Relaxed structures from a DFT study of SiMe2(NMe2)2 adsorbed on a free monolayer of MoS2, with one top S in 16 missing

They can include metastable forms and reference structures, such as a clean host or a free molecule. Learned potentials proposed many of the starting structures, and made any amorphous part.

A slab (C6H18Mo16N2S31Si), relaxed in r2SCAN+rVV10 with the first atom held:
74
Lattice="12.6927 0 0 -6.3464 10.9922 0 0 0 24" pbc="T T F"
S 1.587 0.916 5.052
S 4.768 6.423 5.046
S 7.896 6.423 5.05
S 6.332 9.174 4.999
S 4.747 0.934 5.098
S 7.916 0.933 5.098
S 11.077 0.914 5.052
S -0.015 3.677 5.078
S 3.165 3.673 5.089
S 6.333 3.677 5.094
S 9.498 3.673 5.09
S -1.604 6.429 5.079
S 1.573 6.429 5.077
S -3.195 9.198 5.051
S -0.014 9.185 5.089
S 3.166 9.198 5.051
Mo -0.015 1.816 6.609
Mo 3.153 1.837 6.644
Mo 9.511 1.836 6.644
Mo -1.606 4.593 6.635
Mo 1.576 4.593 6.634
Mo 4.751 4.607 6.639
Mo 7.913 4.606 6.641
Mo -0.015 7.349 6.635
Mo -3.217 7.36 6.608
Mo 3.188 7.359 6.605
Mo 6.33 7.396 6.566
Mo -4.823 10.065 6.566
Mo -1.611 10.093 6.642
Mo 1.583 10.093 6.643
Mo 4.794 10.063 6.567
Mo 6.332 1.849 6.654
S 1.526 0.858 8.164
S 4.736 0.928 8.207
S 7.927 0.927 8.207
S 11.138 0.856 8.165
S -0.014 3.658 8.175
S 3.155 3.683 8.196
S 6.33 3.695 8.196
S 9.509 3.681 8.197
S -1.623 6.44 8.175
S 1.594 6.439 8.174
S 4.789 6.498 8.16
S 7.876 6.5 8.163
S -3.27 9.175 8.16
S -0.015 9.172 8.197
S 3.242 9.171 8.161
H 6.882 8.803 9.602
H 5.246 8.845 10.269
C 6.301 8.958 10.522
H 7.588 3.96 10.689
H 5.301 3.332 10.81
H 3.61 7.095 10.773
H 6.465 10 10.833
H -3.934 7.997 11.117
H 8.108 5.573 11.18
H 4.071 4.487 11.326
N 6.034 5.241 11.296
C 7.407 4.768 11.406
C 5.092 4.151 11.507
N 6.688 8.042 11.569
C 3.898 7.178 11.823
C -4.619 8.21 11.952
Si 5.69 6.753 12.118
H 3.692 8.2 12.149
H -4.426 9.242 12.274
H 7.643 4.371 12.408
H 3.245 6.516 12.396
H 5.145 3.729 12.525
H -4.358 7.547 12.777
C 6.002 6.516 13.95
H 7.032 6.23 14.172
H 5.36 5.721 14.339
H 5.782 7.426 14.513

A slab (C6H18Mo16N2S31Si), relaxed in r2SCAN+rVV10 with the first atom held:
74
Lattice="12.6927 0 0 -6.3464 10.9922 0 0 0 24" pbc="T T F"
S 1.587 0.916 5.052
S 6.332 9.177 5.003
S 4.751 0.936 5.102
S 7.915 0.936 5.104
S 11.075 0.917 5.052
S -0.016 3.682 5.077
S 3.169 3.679 5.09
S 6.333 3.678 5.103
S 9.496 3.676 5.095
S -1.604 6.432 5.082
S 1.574 6.433 5.079
S 4.768 6.426 5.054
S 7.897 6.424 5.056
S -3.196 9.2 5.055
S -0.016 9.189 5.094
S 3.164 9.2 5.053
Mo -0.013 1.82 6.606
Mo 3.155 1.841 6.642
Mo 9.511 1.839 6.648
Mo -1.606 4.595 6.637
Mo 1.577 4.595 6.633
Mo 4.752 4.608 6.645
Mo 7.913 4.607 6.648
Mo -3.215 7.362 6.613
Mo -0.015 7.352 6.638
Mo 3.186 7.362 6.61
Mo 6.332 7.401 6.571
Mo -4.823 10.066 6.571
Mo -1.615 10.095 6.647
Mo 1.583 10.095 6.647
Mo 4.792 10.067 6.568
Mo 6.332 1.85 6.663
S 1.531 0.868 8.16
S 4.733 0.929 8.21
S 7.929 0.927 8.213
S 11.143 0.861 8.16
S -0.013 3.659 8.175
S 3.155 3.685 8.198
S 6.331 3.695 8.211
S 9.51 3.683 8.202
S -1.62 6.441 8.178
S 1.593 6.439 8.174
S 4.785 6.504 8.165
S 7.879 6.504 8.166
S -3.276 9.176 8.167
S -0.018 9.176 8.2
S 3.243 9.177 8.163
H 6.632 10.066 9.945
H 5.358 8.831 10.009
H 7.025 8.414 10.444
C 6.256 9.197 10.509
H 1.676 8.119 10.588
H 9.808 0.453 10.695
H 3.501 6.602 11.027
H 1.731 9.776 11.194
C 1.968 8.742 11.444
N 3.379 8.582 11.72
C 9.995 0.477 11.771
C 3.746 7.194 11.92
N 5.963 9.52 11.885
H 10.712 1.28 11.96
H 4.819 7.109 12.098
H -5.135 10.892 12.168
H 9.06 0.752 12.268
H 1.333 8.438 12.292
Si 4.345 9.848 12.393
H -4.769 9.209 12.571
C -5.557 9.973 12.602
H 3.215 6.739 12.77
H -5.791 10.168 13.648
C 4.344 9.882 14.264
H 3.311 9.904 14.62
H 4.822 8.996 14.687
H 4.843 10.763 14.674

A slab (C6H18Mo16N2S31Si), relaxed in r2SCAN+rVV10 with the first atom held:
74
Lattice="12.6927 0 0 -6.3464 10.9922 0 0 0 24" pbc="T T F"
S 1.587 0.916 5.052
S 6.331 9.178 5.003
S 4.75 0.937 5.1
S 7.916 0.937 5.102
S 11.076 0.919 5.053
S -0.014 3.679 5.081
S 3.168 3.677 5.094
S 6.332 3.68 5.104
S 9.495 3.678 5.094
S -1.602 6.431 5.08
S 1.575 6.43 5.081
S 4.769 6.426 5.056
S 7.895 6.427 5.056
S -3.192 9.199 5.052
S -0.011 9.188 5.091
S 3.167 9.2 5.053
Mo -0.014 1.817 6.611
Mo 3.154 1.839 6.645
Mo 9.511 1.841 6.646
Mo -1.605 4.595 6.637
Mo 1.577 4.595 6.638
Mo 4.752 4.608 6.648
Mo 7.912 4.61 6.648
Mo -3.213 7.362 6.611
Mo -0.013 7.351 6.637
Mo 3.186 7.362 6.611
Mo 6.332 7.404 6.573
Mo -4.82 10.065 6.568
Mo -1.61 10.095 6.643
Mo 1.586 10.095 6.645
Mo 4.793 10.068 6.569
Mo 6.332 1.851 6.66
S 1.53 0.856 8.16
S 4.735 0.927 8.209
S 7.928 0.927 8.208
S 11.137 0.863 8.164
S -0.015 3.658 8.178
S 3.155 3.682 8.201
S 6.332 3.694 8.212
S 9.508 3.686 8.2
S -1.619 6.441 8.177
S 1.592 6.441 8.177
S 4.784 6.505 8.167
S 7.879 6.509 8.168
S -3.266 9.176 8.161
S -0.013 9.175 8.199
S 3.245 9.175 8.165
H 5.578 9.827 10.012
H 7.281 9.326 10.061
H 6.007 8.178 10.499
H 9.335 1.709 10.583
C 6.306 9.234 10.568
H 0.446 1.766 10.665
H 2.573 10.367 11.006
H 10.814 2.472 11.171
C 10.036 1.752 11.426
N 10.602 0.442 11.672
C 0.545 1.647 11.747
N 6.357 9.669 11.944
C 3.232 10.429 11.883
H 1.596 1.43 11.958
H 3.69 9.45 12.032
H 0.311 2.609 12.212
H 9.474 2.143 12.29
Si 12.165 0.255 12.39
H -4.375 8.966 12.36
H 7.011 7.824 12.705
C 7.284 8.887 12.733
H 2.595 10.651 12.754
H 7.275 9.206 13.775
C 12.143 0.339 14.259
H 11.636 1.257 14.567
H 0.45 0.363 14.698
H 5.254 10.491 14.7

A slab (C6H18Mo16N2S31Si), relaxed in r2SCAN+rVV10 with the first atom held:
74
Lattice="12.6927 0 0 -6.3464 10.9922 0 0 0 24" pbc="T T F"
S 1.587 0.916 5.052
S 11.077 0.919 5.049
S 4.768 6.426 5.049
S 3.166 9.2 5.048
S 6.333 9.178 5
S 4.748 0.937 5.096
S 7.916 0.938 5.095
S -0.014 3.681 5.077
S 3.168 3.678 5.089
S 6.332 3.681 5.097
S 9.497 3.679 5.089
S -1.603 6.432 5.078
S 1.574 6.432 5.077
S 7.896 6.428 5.05
S -3.195 9.201 5.051
S -0.015 9.188 5.087
Mo -0.014 1.819 6.608
Mo 3.153 1.84 6.642
Mo 9.51 1.841 6.641
Mo -1.605 4.597 6.634
Mo 1.577 4.596 6.633
Mo 4.751 4.61 6.643
Mo 7.913 4.611 6.641
Mo -3.215 7.364 6.608
Mo -0.014 7.353 6.633
Mo 3.187 7.363 6.606
Mo 6.329 7.401 6.568
Mo -4.822 10.067 6.569
Mo -1.611 10.096 6.64
Mo 1.583 10.097 6.638
Mo 4.793 10.069 6.564
Mo 6.332 1.851 6.654
S 1.527 0.863 8.162
S 4.736 0.929 8.205
S 7.929 0.929 8.204
S 11.136 0.863 8.16
S -0.014 3.661 8.174
S 3.154 3.683 8.195
S 6.335 3.694 8.2
S 9.507 3.685 8.197
S -1.621 6.443 8.174
S 1.593 6.443 8.174
S 4.785 6.506 8.164
S 7.877 6.507 8.162
S -3.267 9.177 8.161
S -0.013 9.177 8.195
S 3.241 9.18 8.155
H 5.471 8.802 9.971
H 7.237 8.778 10.002
H 6.364 10.257 10.439
C 6.343 9.161 10.52
H 5.003 4.243 10.623
H 7.317 4.923 10.842
H 3.321 7.763 10.753
H 3.715 5.276 11.242
C 4.721 4.907 11.447
N 5.659 6.009 11.548
C 7.027 5.548 11.696
H 7.708 6.401 11.732
C 3.46 7.872 11.832
N 6.286 8.741 11.899
H 3.213 8.903 12.097
H 2.734 7.222 12.324
H -4.329 8.89 12.29
H 4.683 4.289 12.36
Si 5.209 7.48 12.359
H 7.178 4.945 12.606
C -5.298 9.241 12.679
H -5.275 10.338 12.663
H 7.315 8.924 13.718
C 5.296 7.301 14.218
H 4.568 6.552 14.542
H 6.278 6.962 14.557
H 5.063 8.233 14.738
